Relaxed structures: P-3m1 La2O3(0001) on F-43m ZnS(111)B

4 cells of La2O3(0001) on 4 of ZnS(111)B, with [2-1-10] along [10-1]; the film is strained by −3.2% and −3.2% in the plane and +4.1% along its normal. The learned potential PET-MAD placed the film on the substrate, for up to three pairs of terminations. DFT then relaxed up to 6 Å on each side of the interface, with the rest of the substrate held and the rest of the film rigid, and the same atoms of each slab alone.

The interface (24 La, 36 O, 32 S and 32 Zn atoms), relaxed in r2SCAN+rVV10:
124
Lattice="7.595 0 0 3.7975 6.5775 0 0 0 57.6" pbc="T T F"
S 5.033 0.703 6.675
Zn 3.96 1.877 8.269
Zn 9.3 5.765 8.277
Zn 7.683 2.244 8.976
S 2.047 3.372 9.031
Zn 5.662 5.463 9.243
S 7.522 0.006 9.373
S 5.664 3.227 9.369
S 7.532 6.544 9.643
Zn 1.961 3.324 11.459
Zn 7.583 0.013 11.722
Zn 5.701 3.275 11.721
Zn 7.558 6.557 11.899
S 3.797 4.386 12.449
S 5.692 1.096 12.509
S 1.864 1.172 12.47
S 7.644 4.317 12.469
Zn 1.899 1.096 14.801
Zn 5.696 1.096 14.801
Zn 3.798 4.385 14.801
Zn 7.595 4.385 14.801
S 3.798 2.192 15.576
S 7.595 2.192 15.576
S 5.696 5.481 15.576
S 9.494 5.481 15.576
Zn 3.798 2.192 17.901
Zn 7.595 2.192 17.901
Zn 5.696 5.481 17.901
Zn 9.494 5.481 17.901
S 0 0 18.676
S 3.798 0 18.676
S 1.899 3.289 18.676
S 5.696 3.289 18.676
Zn 0 0 21.002
Zn 3.798 0 21.002
Zn 1.899 3.289 21.002
Zn 5.696 3.289 21.002
S 1.899 1.096 21.777
S 5.696 1.096 21.777
S 3.798 4.385 21.777
S 7.595 4.385 21.777
Zn 1.899 1.096 24.102
Zn 5.696 1.096 24.102
Zn 3.798 4.385 24.102
Zn 7.595 4.385 24.102
S 3.798 2.192 24.878
S 7.595 2.192 24.878
S 5.696 5.481 24.878
S 9.494 5.481 24.878
Zn 3.807 2.198 27.205
Zn 7.585 2.198 27.205
Zn 5.696 5.47 27.205
Zn 9.494 5.481 27.199
S 5.696 3.289 27.931
S 0.018 0.01 27.999
S 3.78 0.01 27.999
S 1.898 3.268 27.999
Zn 5.696 3.289 30.258
Zn 9.493 3.713 30.283
Zn 7.962 6.365 30.282
Zn 11.025 6.366 30.282
S 5.696 1.163 31.139
S 3.855 4.352 31.139
S 7.536 4.352 31.14
O 0.03 0.018 33.68
O 3.767 0.018 33.681
O 1.898 3.254 33.68
O 5.696 3.289 33.731
La 5.696 1.09 34.371
La 3.791 4.388 34.371
La 7.6 4.388 34.371
La 1.898 1.097 34.48
O 9.494 5.481 35.942
O 3.795 2.192 35.975
O 7.596 2.191 35.975
O 5.695 5.484 35.975
La 5.696 3.289 37.509
La 9.493 3.293 37.526
La 7.597 6.576 37.526
La 11.389 6.576 37.526
O 1.898 1.097 38.236
O 5.696 1.096 38.242
O 3.797 4.385 38.242
O 7.595 4.386 38.242
O 3.797 0 40.032
O 7.594 0 40.032
O 5.696 3.289 40.032
O 9.493 3.289 40.032
La 1.898 1.097 40.744
La 5.696 1.097 40.744
La 3.797 4.386 40.744
La 7.594 4.386 40.744
O 3.798 2.193 42.305
O 7.596 2.193 42.305
O 5.697 5.482 42.305
O 9.494 5.482 42.305
La 0 0 43.865
La 3.797 0 43.865
La 1.899 3.289 43.865
La 5.696 3.289 43.865
O 1.898 1.096 44.575
O 5.696 1.096 44.575
O 3.797 4.385 44.575
O 7.595 4.385 44.575
O 0.001 0.002 46.343
O 3.798 0.002 46.343
O 1.9 3.29 46.343
O 5.697 3.29 46.343
La 1.896 1.096 47.07
La 5.694 1.096 47.07
La 3.795 4.385 47.07
La 7.593 4.385 47.07
O 3.802 2.2 48.624
O 7.599 2.2 48.624
O 5.701 5.489 48.624
O 9.498 5.489 48.624
La 5.695 3.288 50.207
La 9.492 3.288 50.207
La 7.594 6.576 50.207
La 11.391 6.576 50.207
O 1.898 1.096 50.917
O 5.696 1.096 50.917
O 3.797 4.385 50.917
O 7.594 4.385 50.917

The strained slab of P-3m1 La2O3(0001) alone (24 La and 36 O atoms), relaxed in r2SCAN+rVV10:
60
Lattice="7.595 0 0 3.7975 6.5775 0 0 0 30.24" pbc="T T F"
O 3.797 0 6.521
O 7.594 0 6.522
O 5.695 3.288 6.523
O 9.493 3.288 6.521
La 1.897 1.096 7.217
La 5.694 1.096 7.218
La 3.796 4.385 7.218
La 7.594 4.385 7.218
O 3.796 2.191 8.786
O 7.596 2.191 8.787
O 5.696 5.482 8.787
O 9.493 5.48 8.785
La 1.897 3.287 10.342
La 5.695 3.287 10.342
La 3.796 6.576 10.342
La 7.593 6.576 10.342
O 1.897 1.095 11.061
O 5.695 1.095 11.059
O 3.796 4.383 11.059
O 7.594 4.383 11.06
O 1.897 3.287 12.85
O 5.695 3.287 12.85
O 3.796 6.575 12.85
O 7.593 6.575 12.85
La 1.897 1.094 13.562
La 5.694 1.094 13.562
La 3.796 4.383 13.562
La 7.593 4.383 13.562
O 3.797 2.191 15.123
O 7.594 2.191 15.123
O 5.696 5.48 15.123
O 9.493 5.48 15.123
La 1.897 3.287 16.683
La 5.695 3.287 16.683
La 3.796 6.575 16.683
La 7.594 6.575 16.683
O 1.897 1.094 17.393
O 5.695 1.094 17.393
O 3.796 4.383 17.393
O 7.593 4.383 17.393
O 1.898 3.288 19.161
O 5.696 3.288 19.161
O 3.797 6.577 19.161
O 7.595 6.577 19.161
La 1.895 1.093 19.888
La 5.693 1.093 19.888
La 3.794 4.382 19.888
La 7.591 4.382 19.888
O 3.801 2.198 21.442
O 7.598 2.198 21.442
O 5.699 5.486 21.442
O 9.497 5.486 21.442
La 1.896 3.285 23.025
La 5.694 3.285 23.025
La 3.795 6.574 23.025
La 7.592 6.574 23.025
O 1.897 1.094 23.735
O 5.694 1.094 23.735
O 3.796 4.383 23.735
O 7.593 4.383 23.735
